Relaxed point defects in Th3Sn2O8 (I4/mmm)

Each is one defect in a periodic cell, named by the atoms that it adds and removes. Nearby atoms may have rearranged, and its site needn't be the most stable one. Unless it was free, the lattice is the bulk crystal's, which may come from another functional.

Y in place of one Th atom (O72Sn18Th26Y, charge -1), relaxed in r2SCAN+rVV10:
117
Lattice="11.7962 0 0 0 11.7962 0 5.8981 5.8981 13.0604" pbc="T T T"
O 3.934 1.964 1.398
O 7.86 1.964 1.398
O 11.795 1.964 1.391
O 1.963 3.935 1.398
O 5.897 3.935 1.411
O 9.831 3.934 1.398
O 3.934 5.897 1.411
O 7.86 5.898 1.41
O 11.795 5.897 1.401
O 1.964 7.861 1.397
O 5.897 7.861 1.41
O 9.831 7.861 1.398
O 3.934 9.831 1.397
O 7.86 9.832 1.398
O 11.795 9.831 1.391
O 1.964 11.796 1.391
O 5.897 11.796 1.4
O 9.83 11.796 1.391
Th 1.969 1.97 2.791
Th 5.897 1.967 2.799
Th 9.826 1.969 2.79
Th 1.967 5.898 2.798
Th 5.897 5.899 2.81
Th 9.828 5.898 2.798
Th 1.969 9.827 2.79
Th 5.897 9.829 2.798
Th 9.826 9.827 2.79
O 3.93 1.967 4.201
O 7.866 1.967 4.201
O 11.796 1.967 4.193
O 1.965 3.931 4.201
O 5.898 3.931 4.21
O 9.83 3.931 4.201
O 3.93 5.899 4.21
O 7.866 5.899 4.21
O 11.796 5.9 4.202
O 1.966 7.867 4.201
O 5.898 7.868 4.21
O 9.83 7.867 4.201
O 3.93 9.832 4.201
O 7.866 9.831 4.201
O 11.796 9.83 4.192
O 1.966 11.797 4.193
O 5.898 11.797 4.202
O 9.829 11.797 4.193
Sn 3.928 3.93 5.31
Sn 7.867 3.93 5.31
Sn 11.795 3.93 5.303
Sn 3.928 7.869 5.31
Sn 7.867 7.87 5.31
Sn 11.795 7.869 5.303
Sn 3.928 11.797 5.303
Sn 7.867 11.797 5.303
Sn 11.795 11.797 5.294
Sn 5.897 5.895 7.745
Sn 9.845 5.894 7.758
Sn 13.745 5.895 7.758
Sn 5.897 9.844 7.758
Sn 9.883 9.879 7.783
Sn 13.707 9.881 7.783
Sn 5.896 13.743 7.758
Sn 9.881 13.705 7.784
Sn 13.708 13.707 7.783
O 7.865 5.896 8.842
O 15.726 5.896 8.842
O 5.896 7.86 8.841
O 5.896 15.725 8.843
O 11.793 5.896 8.855
O 9.834 7.867 8.852
O 13.755 7.864 8.852
O 7.862 9.834 8.852
O 15.726 9.833 8.853
O 11.795 9.855 8.885
O 5.895 11.796 8.854
O 9.856 11.793 8.886
O 13.733 11.792 8.886
O 11.796 13.731 8.886
O 7.866 13.755 8.851
O 15.722 13.754 8.852
O 9.834 15.722 8.852
O 13.754 15.723 8.851
Th 7.867 7.867 10.24
Th 15.722 7.867 10.24
Th 7.867 15.722 10.24
Th 15.722 15.722 10.24
Th 11.795 7.89 10.257
Th 7.89 11.794 10.257
Y 11.795 11.795 10.292
Th 15.699 11.794 10.257
Th 11.795 15.698 10.256
O 7.863 5.897 11.646
O 15.727 5.896 11.646
O 5.897 7.862 11.646
O 5.896 15.727 11.646
O 11.795 5.896 11.661
O 9.825 7.862 11.652
O 13.765 7.863 11.652
O 7.864 9.824 11.652
O 11.795 9.828 11.669
O 15.727 9.824 11.652
O 5.897 11.795 11.66
O 9.829 11.795 11.669
O 13.762 11.795 11.669
O 7.863 13.765 11.652
O 11.795 13.76 11.669
O 15.727 13.765 11.652
O 9.825 15.726 11.652
O 13.765 15.726 11.651
Th 5.897 5.897 13.043
Th 9.832 5.897 13.049
Th 13.758 5.897 13.049
Th 5.897 9.833 13.048
Th 9.845 9.845 13.037
Th 13.746 9.846 13.037
Th 9.845 13.745 13.038
Th 13.745 13.745 13.037
Th 5.897 13.758 13.049

Y in place of one Th atom (O72Sn18Th26Y, charge +1), loosely relaxed in r2SCAN+rVV10:
117
Lattice="11.7962 0 0 0 11.7962 0 5.8981 5.8981 13.0604" pbc="T T T"
Th 7.883 3.988 0.03
Th 3.987 7.88 0.028
Th 11.793 11.793 0.005
Th 3.812 3.817 0.17
O 7.869 1.972 1.401
O 11.772 1.952 1.413
O 5.881 3.889 1.374
O 9.8 3.944 1.386
O 3.89 5.882 1.381
O 7.851 5.898 1.396
O 11.791 5.894 1.397
O 9.83 7.849 1.376
O 1.972 7.869 1.402
O 5.898 7.85 1.394
O 3.944 9.8 1.386
O 7.848 9.829 1.376
O 11.788 9.814 1.39
O 1.951 11.773 1.413
O 5.894 11.792 1.396
O 9.815 11.789 1.391
O 3.893 1.904 1.476
O 1.901 3.895 1.477
Th 5.905 1.943 2.831
Th 9.814 1.951 2.81
Th 1.942 5.906 2.833
Th 5.886 5.885 2.805
Th 9.826 5.908 2.811
Th 1.95 9.815 2.81
Th 5.907 9.826 2.812
Th 9.822 9.822 2.78
Th 1.929 1.928 2.876
O 3.928 1.952 4.241
O 7.861 1.955 4.22
O 11.769 1.953 4.233
O 1.951 3.928 4.242
O 5.897 3.926 4.192
O 9.821 3.932 4.195
O 3.926 5.897 4.193
O 7.853 5.896 4.196
O 11.779 5.902 4.215
O 1.954 7.862 4.221
O 5.896 7.852 4.195
O 9.817 7.862 4.197
O 3.931 9.821 4.194
O 7.862 9.818 4.197
O 11.78 9.82 4.2
O 1.952 11.77 4.233
O 5.901 11.78 4.214
O 9.819 11.781 4.2
Sn 3.923 3.923 5.314
Sn 7.863 3.932 5.309
Sn 11.773 3.934 5.328
Sn 3.931 7.864 5.308
Sn 7.857 7.859 5.309
Sn 11.777 7.872 5.314
Sn 3.933 11.775 5.325
Sn 7.87 11.778 5.313
Sn 11.767 11.769 5.313
Sn 9.805 5.883 7.741
Sn 13.796 5.898 7.742
Sn 5.886 9.805 7.741
Sn 5.901 13.792 7.742
Sn 9.86 13.751 7.744
Sn 13.805 13.803 7.701
Sn 5.906 5.903 7.754
Sn 9.906 9.907 7.801
Sn 13.752 9.861 7.75
O 11.768 5.906 8.837
O 9.828 7.882 8.848
O 7.883 9.827 8.849
O 5.907 11.767 8.839
O 13.815 11.855 8.766
O 11.852 13.817 8.763
O 7.88 5.902 8.88
O 15.758 5.916 8.852
O 13.755 7.82 8.855
O 5.903 7.881 8.88
O 15.707 9.823 8.855
O 11.866 9.869 8.909
O 9.872 11.864 8.903
O 7.825 13.754 8.855
O 15.764 13.79 8.853
O 9.822 15.707 8.853
O 5.918 15.755 8.853
O 13.792 15.763 8.853
Y 11.952 11.954 10.037
Th 11.761 7.838 10.173
Th 7.844 11.761 10.176
Th 15.711 11.806 10.24
Th 11.806 15.712 10.238
Th 7.871 7.869 10.268
Th 15.711 7.883 10.253
Th 7.885 15.711 10.255
Th 15.741 15.741 10.255
O 11.797 5.893 11.628
O 13.602 8.024 11.648
O 11.377 10.332 11.622
O 10.295 11.407 11.626
O 5.895 11.796 11.628
O 13.765 11.771 11.612
O 8.022 13.605 11.649
O 11.776 13.765 11.612
O 15.73 13.767 11.648
O 13.768 15.729 11.648
O 7.873 5.907 11.663
O 15.695 5.941 11.655
O 5.906 7.871 11.662
O 9.871 7.877 11.692
O 15.726 9.825 11.672
O 7.873 9.865 11.692
O 5.941 15.696 11.656
O 9.828 15.725 11.673
Th 13.753 13.751 13.008
Th 13.737 5.913 13.054
Th 17.674 9.83 13.056
Th 5.915 13.736 13.053
Th 9.83 17.675 13.057
